Relaxed structures: amorphous Hf37Zn37Ta26 oxide

A learned potential made each cell by melting and quenching, and DFT then relaxed it at 0 K.

A cell of the glass, with its volume free (Hf13O64Ta10Zn13), relaxed in r2SCAN+rVV10:
100
Lattice="10.7733 0 0 0 10.7733 0 0 0 10.7733" pbc="T T T"
O 3.412 2.781 0.018
O 9.144 0.009 0.118
O 6.088 2.578 0.116
O 2.029 0.506 0.207
O 1.085 8.317 0.309
Ta 4.716 7.097 0.518
O 8.459 4.741 0.569
Hf 7.599 1.257 0.66
Zn 0.175 0.343 0.825
Zn 6.662 4.933 0.972
O 0.328 2.337 1.139
O 3.057 6.007 1.099
O 8.815 7.978 1.136
O 3.861 8.848 1.286
O 0.42 6.059 1.477
O 7.005 10.28 1.53
Ta 4.45 2.874 1.588
O 5.922 6.714 1.888
Zn 9.468 5.212 2.081
Hf 10.735 8.118 2.064
Zn 5.188 10.067 2.2
O 8.617 1.861 2.255
O 10.48 10.045 2.293
O 5.75 4.017 2.388
O 4.768 1.253 2.483
O 3.103 3.708 2.604
Zn 7.479 7.522 2.557
Ta 10.383 2.459 2.905
Hf 2.014 5.463 2.901
Zn 8.568 10.204 2.9
O 1.814 7.619 2.961
O 0.093 4.224 3.113
O 8.443 6.068 3.427
O 2.719 10.155 3.645
O 1.019 1.548 3.653
O 3.944 6.44 3.68
Ta 3.338 8.283 3.922
Zn 4.97 4.911 4.014
O 10.283 7.951 4.014
O 5.147 9.107 3.967
O 7.737 8.758 4.069
Zn 5.375 1.792 4.355
O 9.512 0.11 4.542
O 6.824 0.56 4.577
O 1.903 5.28 4.824
Ta 2.319 0.802 4.877
O 9.191 2.773 4.854
Hf 8.807 7.038 5.134
Zn 0.006 9.495 5.095
O 4.965 3.465 5.194
Ta 6.459 9.429 5.526
O 4.067 1.008 5.616
Ta 8.388 1.125 5.645
O 2.862 8.257 5.675
O 2.106 2.583 5.855
O 7.535 5.428 5.918
O 10.095 5.725 6.042
O 1.299 10.616 6.055
O 7.127 7.792 6.285
Hf 8.939 4.07 6.516
O 9.991 8.337 6.535
Hf 1.258 5.049 6.599
O 5.015 9.411 6.732
O 7.583 10.437 6.764
Hf 3.948 2.853 6.865
O 7.629 2.456 6.953
O 9.79 0.888 7.084
Zn 0.791 1.812 7.222
O 10.736 3.622 7.315
O 1.573 6.887 7.518
O 2.938 4.493 7.573
Hf 6.686 6.188 7.606
O 4.798 6.891 7.646
Hf 3.407 8.299 7.65
O 5.535 4.338 7.786
O 5.223 1.764 8.078
Ta 0.093 8.083 8.148
Zn 5.526 10.644 8.348
O 2.391 2.021 8.434
O 8.026 4.616 8.359
O 1.538 9.221 8.553
Hf 6.643 2.988 8.768
Zn 4.08 5.373 8.78
Ta 9.179 0.488 8.881
O 7.772 7.199 9.027
O 9.512 9.304 8.976
O 3.965 9.752 9.031
O 0.071 1.271 9.381
O 10.526 6.633 9.368
O 7.187 10.607 9.441
O 8.319 2.085 9.608
O 3.17 7.303 9.715
Zn 8.903 5.671 9.775
O 1.317 4.276 10.044
Ta 1.664 2.396 10.103
O 5.317 5.513 10.299
Hf 7.832 8.814 10.311
Hf 1.498 6.239 10.537
O 5.915 8.296 10.477
Hf 2.631 9.486 10.478

A cell of the glass, with its volume free (Hf14O62Ta8Zn14), relaxed in r2SCAN+rVV10:
98
Lattice="10.6475 0 0 0 10.6475 0 0 0 10.6475" pbc="T T T"
O 0.903 7.37 0.114
Ta 0.297 3.686 0.206
Zn 1.391 9.153 0.157
O 6.74 3.33 0.287
O 9.203 4.35 0.331
O 0.697 1.777 0.419
O 4.549 1.762 0.497
Hf 2.423 6.052 0.515
O 7.753 7.882 0.544
Hf 6.511 1.132 0.639
O 5.315 9.866 0.681
O 2.676 10.433 0.892
Ta 9.631 0.656 1.143
O 4.113 4.988 1.064
O 5.518 7.226 1.527
O 1.266 4.447 1.65
O 8.007 10.565 1.639
Hf 7.804 3.801 1.965
O 9.443 2.397 2.144
O 2.788 6.763 2.316
O 0.389 10.544 2.316
Ta 7.579 7.681 2.425
Zn 4.728 9.049 2.448
Ta 2.358 0.823 2.502
O 6.611 2.067 2.519
O 8.145 5.751 2.612
O 3.72 2.03 2.825
Ta 4.54 5.993 2.803
O 6.015 4.476 2.919
O 9.139 8.356 3
O 6.499 9.1 3.234
O 1.225 2.141 3.263
Zn 7.04 0.261 3.518
Zn 1.876 4.059 3.556
Zn 10.479 9.393 3.804
O 3.088 10.252 3.772
O 3.696 4.618 3.913
Hf 5.127 2.926 3.97
O 6.333 6.673 3.954
O 4.192 7.67 4.023
O 8.371 3.634 4.095
Hf 10.048 2.304 4.187
O 8.639 0.73 4.396
Zn 2.497 8.091 4.604
O 5.722 1.096 4.67
Ta 7.592 5.345 4.654
O 0.507 3.876 4.951
O 0.703 8.117 4.988
O 0.218 0.331 5.08
O 9.193 6.152 5.063
Zn 5.572 7.687 5.535
Hf 4.207 0.191 5.559
O 3.759 2.303 5.627
O 6.202 3.994 5.628
O 8.903 8.947 6.096
O 5.642 9.503 6.096
Ta 9.158 0.144 6.195
O 9.525 2.349 6.263
O 2.938 9.299 6.316
O 7.019 6.293 6.405
Hf 10.158 7.308 6.417
Zn 7.58 2.824 6.539
Zn 1.381 10.37 6.489
O 7.577 0.892 7.026
Hf 0.359 3.656 6.967
O 4.342 6.765 7.017
O 1.535 1.666 7.153
O 2.296 4.161 7.194
O 10.151 5.377 7.384
O 4.311 0.745 7.538
Ta 3.305 2.618 7.5
Hf 5.624 5.27 7.538
O 1.305 7.412 7.554
O 10.362 10.582 7.698
Hf 6.259 10.251 7.881
O 7.517 4.125 8.018
Hf 3.114 8.048 8.041
Zn 8.191 5.993 8.246
O 4.654 3.689 8.452
O 9.388 7.468 8.455
O 10.526 2.859 8.924
O 4.718 9.169 8.855
O 7.209 9.009 9.033
O 2.182 9.927 9.014
Hf 0.836 0.98 9.064
O 6.293 6.275 9.127
Zn 0.366 6.504 9.054
O 2.718 1.909 9.298
O 5.983 0.903 9.351
Zn 8.16 3.171 9.503
O 1.32 4.879 9.784
Zn 8.972 8.766 9.809
Hf 3.964 0.303 9.862
O 3.616 7.159 9.882
Hf 5.807 7.938 10.215
O 10.307 10.13 10.333
O 8.501 1.495 10.41
Zn 4.814 3.6 10.567

A cell of the glass, with its volume free (Hf13O64Ta10Zn13), relaxed in r2SCAN+rVV10:
100
Lattice="10.7273 0 0 0 10.7273 0 0 0 10.7273" pbc="T T T"
O 9.361 1.917 0.106
O 5.913 7.649 0.188
O 3.698 5.926 0.269
Hf 10.249 6.062 0.554
O 4.003 3.534 0.725
O 0.736 10.414 0.713
O 1.421 2.78 0.82
O 3.404 0.079 0.968
Zn 6.307 1.022 1.217
O 8.937 4.523 1.218
Zn 3.33 1.879 1.345
Zn 9.902 9.243 1.341
O 7.089 2.79 1.355
Zn 7.563 7.526 1.354
Hf 2.365 4.662 1.587
O 2.977 8.183 1.57
Hf 10.667 1.606 1.708
Hf 4.695 7.05 1.726
O 9.577 7.381 2.016
Ta 2.125 9.767 2.083
O 6.507 5.973 2.202
O 9.167 0.209 2.392
O 0.599 5.365 2.462
Hf 7.522 4.396 2.629
O 3.793 5.568 2.848
O 1.497 1.006 2.862
O 7.728 8.66 2.983
O 6.243 0.401 3.061
O 10.003 2.855 3.118
O 0.599 9.182 3.106
O 4.206 2.052 3.151
O 4.992 8.119 3.45
O 2.212 3.664 3.513
O 3.184 10.126 3.72
Ta 7.95 10.395 3.741
O 8.773 5.358 3.981
Hf 9.235 7.466 4.028
Hf 0.273 4.189 4.148
O 6.395 3.841 4.243
Hf 2.652 1.535 4.42
Hf 5.719 1.915 4.47
Hf 3.703 4.769 4.695
Ta 4.68 9.368 4.763
O 7.757 1.332 4.852
O 9.126 9.467 5.043
O 0.188 7.509 5.137
Zn 0.459 9.543 5.077
O 6.489 9.727 5.242
O 1.094 2.618 5.394
O 7.789 7.155 5.44
O 4.382 0.605 5.469
O 2.278 5.753 5.537
O 3.953 2.951 5.597
Hf 7.222 5.289 5.697
O 5.226 5.651 5.788
O 1.683 0.092 5.935
O 10.595 5.058 6.063
O 8.528 3.663 6.18
O 3.911 8.446 6.194
O 9.806 1.175 6.375
O 6.169 2.187 6.546
Zn 7.665 8.824 6.515
Ta 8.063 1.786 6.796
Ta 0.952 6.722 6.77
Ta 0.826 1.566 7.029
Zn 4.198 6.667 7.12
Ta 4.446 1.697 7.438
O 0.756 8.633 7.446
Zn 2.787 9.515 7.436
O 2.604 1.903 7.712
Ta 9.56 4.556 7.712
O 7.795 5.552 7.664
O 2.455 6.73 7.948
O 7.877 0.318 7.981
O 0.247 3.197 8.032
O 10.444 6.248 8.137
O 4.449 10.691 8.068
O 7.044 8.304 8.209
O 8.309 2.873 8.522
O 0.414 0.498 8.629
O 5.07 5.935 8.682
O 5.088 2.653 8.931
O 2.947 4.198 8.873
Zn 9.324 0.715 9.344
Hf 6.897 6.656 9.297
O 2.647 9.154 9.397
Hf 0.584 9.322 9.433
Zn 7.329 9.722 9.488
Zn 1.301 3.527 9.668
O 9.585 4.605 9.716
Ta 4.506 4.363 9.759
Zn 2.367 6.949 9.906
O 6.649 4.587 10.132
O 9.278 9.608 10.108
Zn 4.244 10.124 10.06
Ta 8.179 3.466 10.464
O 8.495 6.833 10.462
O 6.054 10.607 10.538
O 0.573 7.702 10.586
O 1.273 5.245 10.67

A cell of the glass, with its volume free (Hf13O64Ta10Zn13), relaxed in r2SCAN+rVV10:
100
Lattice="10.6966 0 0 0 10.6966 0 0 0 10.6966" pbc="T T T"
Ta 7.855 0.063 0.116
Hf 3.619 0.86 0.235
O 0.219 8.121 0.228
Zn 6.037 3.532 0.32
O 1.551 5.172 0.266
O 4.816 5.175 0.322
O 9.883 0.743 0.456
O 7.896 4.237 0.638
O 5.685 8.065 0.863
O 7.567 1.756 1.114
O 4.864 2.296 1.098
Hf 3.647 8.657 1.081
O 8.217 7.212 1.158
O 2.109 9.891 1.202
Ta 9.165 2.828 1.302
O 0.526 2.815 1.529
O 4.589 10.422 1.768
Hf 0.873 0.622 1.916
O 7.656 9.779 1.882
O 2.717 1.514 2.041
Hf 9.983 7.847 1.992
Zn 4.596 5.519 2.249
Ta 6.82 7.928 2.355
O 9.583 4.358 2.527
Hf 1.045 4.697 2.454
O 0.595 6.572 2.64
O 10.406 9.645 2.573
O 3.02 4.537 2.717
O 3.827 7.429 2.668
O 6.349 6.098 2.791
Hf 4.585 1.487 2.941
O 9.335 1.688 2.95
Zn 8.093 5.4 3.21
Zn 7.939 0.38 3.382
O 8.593 7.44 3.584
O 5.22 3.308 3.841
O 1.007 0.571 3.985
O 6.16 8.586 4.11
O 6.238 0.982 4.166
Zn 9.845 3.024 4.24
O 1.113 4.033 4.417
Zn 10.425 9.802 4.48
O 3.349 1.771 4.639
Hf 3.333 3.938 4.628
Hf 4.192 7.46 4.655
O 8.184 4.162 4.785
O 4.53 5.521 4.942
O 3.729 9.59 4.861
O 8.641 10.201 5.094
Zn 7.934 8.404 5.175
O 2.4 6.89 5.285
Zn 5.595 10.232 5.259
Hf 2.314 0.141 5.38
Hf 6.47 3.167 5.458
O 0.92 9.087 5.826
O 10.343 2.357 5.952
Zn 8.778 5.548 6.17
O 0.05 5.977 6.199
Zn 9.121 0.906 6.429
O 5.153 7.818 6.489
O 7.417 1.807 6.596
O 2.592 3.864 6.562
Hf 0.528 3.978 6.64
O 6.569 4.815 6.648
O 7.846 7.205 6.624
Ta 1.341 7.419 6.715
O 4.93 2.664 6.866
O 2.578 0.842 7.237
O 5.463 10.48 7.233
Ta 6.175 6.461 7.424
O 2.84 8.43 7.574
O 10.324 0.038 7.733
O 9.318 4.281 7.691
Ta 3.245 2.492 7.836
O 4.556 5.718 8.245
Ta 4.477 9.136 8.177
Hf 6.383 1.479 8.349
O 1 2.801 8.274
O 1.808 5.983 8.323
O 0.074 7.762 8.275
Zn 9.592 9.173 8.489
O 5.79 8 8.846
O 7.315 6.03 9.022
O 8.349 1.052 9.087
O 4.406 1.626 9.121
O 6.827 3.305 9.15
Hf 10.542 1.331 9.212
O 3.075 3.68 9.426
Ta 8.414 4.471 9.352
Ta 3.49 5.528 9.738
Ta 0.687 6.698 9.845
O 8.389 9.132 9.898
O 3.845 9.737 9.853
O 6.194 0.177 10.009
O 9.8 5.749 9.982
O 9.762 3.097 10.083
Zn 7.212 7.601 10.202
O 1.651 1.256 10.261
Zn 1.365 3.299 10.403
O 2.857 7.247 10.409

A cell of the glass, with its volume free (Hf13O65Ta10Zn14), relaxed in r2SCAN+rVV10:
102
Lattice="10.845 0 0 0 10.845 0 0 0 10.845" pbc="T T T"
O 2.626 8.743 0.044
O 0.664 6.575 0.195
Ta 9.244 6.268 0.325
Ta 0.827 8.547 0.345
O 1.864 4.202 0.441
O 2.422 0.939 0.459
O 10.449 2.026 0.699
O 9.747 4.492 0.699
O 4.758 10.414 0.665
O 7.45 6.222 0.832
Ta 5.202 6.078 0.916
O 5.542 8.105 0.882
O 5.462 4.27 0.99
O 9.627 7.999 1.011
O 3.359 6.254 1.176
Zn 1.439 2.478 1.335
Zn 6.507 2.746 1.324
O 0.152 10.015 1.439
O 7.62 10.218 1.48
Ta 9.362 0.408 1.57
O 8.184 1.928 1.713
Ta 3.742 0.529 1.894
Hf 1.622 5.565 1.95
O 5.116 1.725 2.385
Hf 9.648 3.377 2.431
O 1.182 7.758 2.41
Hf 6.639 8.75 2.418
O 0.779 3.856 2.673
O 7.768 4.067 2.929
Zn 7.495 5.9 2.939
O 5.602 6.509 2.895
O 10.309 1.497 3.038
O 2.516 1.766 3.022
O 10.137 6.005 2.966
Hf 10.05 8.292 3.059
O 8.096 7.687 3.251
O 3.255 10.211 3.283
O 3.142 4.762 3.371
O 9.224 10.138 3.407
Zn 4.38 3.079 3.559
Zn 2.134 8.654 3.845
O 5.733 9.428 3.938
Zn 1.757 3.515 4.339
O 9.723 3.814 4.515
Hf 4.493 5.784 4.544
O 5.753 4.081 4.596
O 0.926 10.224 4.648
O 3.42 7.568 4.726
Hf 10.067 0.554 4.754
Hf 2.531 0.628 4.92
O 10.427 7.697 4.916
Hf 7.689 3.582 4.991
Ta 10.197 5.791 4.956
O 8.184 1.564 5.068
O 1.137 5.229 5.194
O 0.756 2.011 5.33
O 3.488 2.452 5.29
Hf 4.937 8.748 5.609
O 8.37 5.509 5.676
O 5.63 6.834 5.877
O 3.77 10.35 5.984
Zn 7.198 0.654 6.396
O 3.891 4.967 6.396
O 6.471 9.766 6.603
O 10.206 0.569 6.856
O 7.544 3.516 7.017
Zn 1.675 5.605 7.022
O 10.412 6.124 7.096
Hf 3.818 3.053 7.208
O 2.27 1.192 7.3
Ta 0.535 2.242 7.27
O 5.501 1.669 7.372
O 1.82 3.649 7.428
Zn 4.983 10.615 7.722
Hf 8.562 5.195 7.776
Hf 4.921 6.189 7.802
O 4.605 8.207 7.849
O 8.943 9.131 7.949
O 7.027 6.449 8.03
Zn 7.087 8.431 7.995
O 10.129 3.414 8.095
Zn 10.347 7.74 8.184
O 8.029 1.06 8.268
O 5.289 4.079 8.409
O 2.791 6.207 8.429
Ta 9.529 10.77 8.642
Ta 6.669 2.755 8.705
O 0.442 1.133 9.037
O 3.57 10.364 9.039
O 3.418 2.434 9.222
O 9.286 6.445 9.345
O 6.223 9.612 9.348
Ta 2.43 0.926 9.355
O 0.206 9.116 9.445
O 7.994 3.927 9.458
Zn 2.342 5.331 9.948
O 4.966 6.586 9.884
Hf 4.53 8.691 10.008
Zn 9.771 3.088 10.067
O 6.339 1.846 10.313
O 9.111 0.077 10.463
Zn 6.688 10.844 10.729

A cell of the glass, with its volume free (Hf14O61Ta8Zn13), relaxed in r2SCAN+rVV10:
96
Lattice="10.8351 0 0 0 10.8351 0 0 0 10.8351" pbc="T T T"
Hf 6.045 5.305 0.424
O 7.264 3.742 0.493
O 5.035 10.318 0.455
O 10.524 0.145 0.59
Hf 3.375 0.925 0.559
Hf 0.421 2.007 0.569
O 1.512 5.375 0.653
O 2.506 9.912 0.744
Zn 5.91 2.371 1.021
O 4.315 4.266 0.959
O 9.919 6.407 0.994
Hf 4.296 8.568 1.118
Zn 6.947 10.531 1.086
Zn 0.598 9.345 1.247
Hf 8.368 7.817 1.267
O 10.264 3.583 1.407
O 4.919 6.629 1.495
Ta 3.119 5.614 1.671
O 6.643 8.722 1.784
O 1.873 1.667 1.931
O 7.129 1.233 2.135
O 4.47 1.529 2.193
O 2.698 7.495 2.171
Ta 9.845 5.068 2.399
O 9.392 9.099 2.376
O 8.043 6.095 2.608
Zn 3.161 2.84 2.9
O 4.378 9.309 3.041
O 9.638 1.113 3.237
O 0.879 9.424 3.212
O 2.947 4.735 3.255
O 6.49 3.723 3.461
Hf 7.936 2.229 3.582
O 0.283 5.537 3.677
Zn 6.264 8.838 3.707
O 8.944 4.003 3.753
Ta 10.029 10.253 3.842
Zn 4.683 0.471 3.927
Hf 2.635 8.752 3.868
Ta 7.15 5.321 4.286
O 6.161 7.009 4.301
O 0.922 2.808 4.512
O 3.708 2.163 4.706
O 6.214 10.389 4.842
O 3.035 10.429 4.877
O 8.692 9.68 4.993
O 2.864 7.291 5.148
Hf 1.972 1.232 5.289
Ta 0.551 4.448 5.317
O 0.301 0 5.355
Zn 4.678 6.68 5.438
O 7.804 1.663 5.487
O 5.671 4.822 5.658
O 8.332 5.567 5.668
Zn 4 3.659 5.801
O 2.272 4.654 6.053
Ta 7.498 10.676 6.308
O 0.179 6.149 6.462
O 10.16 3.759 6.623
Hf 2.138 6.622 7.027
Zn 8.746 2.508 7.052
O 1.828 1.543 7.179
Zn 0.208 0.339 7.272
O 4.262 6.314 7.307
O 6.09 0.384 7.41
O 9.046 0.673 7.547
Hf 9.255 5.511 7.534
O 7.99 9.198 7.521
O 2.212 8.472 7.647
O 4.463 3.247 7.679
Hf 5.836 4.673 7.735
O 7.313 6.398 7.888
O 7.736 3.853 8.045
Zn 3.125 2.111 8.572
O 9.665 7.151 8.742
O 1.651 5.961 8.862
Zn 4.68 7.3 8.901
Ta 7.801 7.936 8.93
O 0.306 10.223 8.891
O 6.001 8.748 9.164
O 3.448 10.787 9.172
Hf 5.53 0.039 9.299
O 9.987 4.821 9.431
Hf 2.07 9.291 9.415
O 5.303 5.426 9.491
Hf 9.373 0.079 9.698
O 9.792 2.032 9.887
Zn 8.59 3.514 9.971
O 7.385 0.383 10.095
Ta 0.336 6.233 10.13
O 4.909 1.803 10.21
O 2.018 2.024 10.213
O 3.48 7.925 10.202
O 8.7 8.973 10.421
O 7.345 6.775 10.623
O 0.719 8.073 10.562
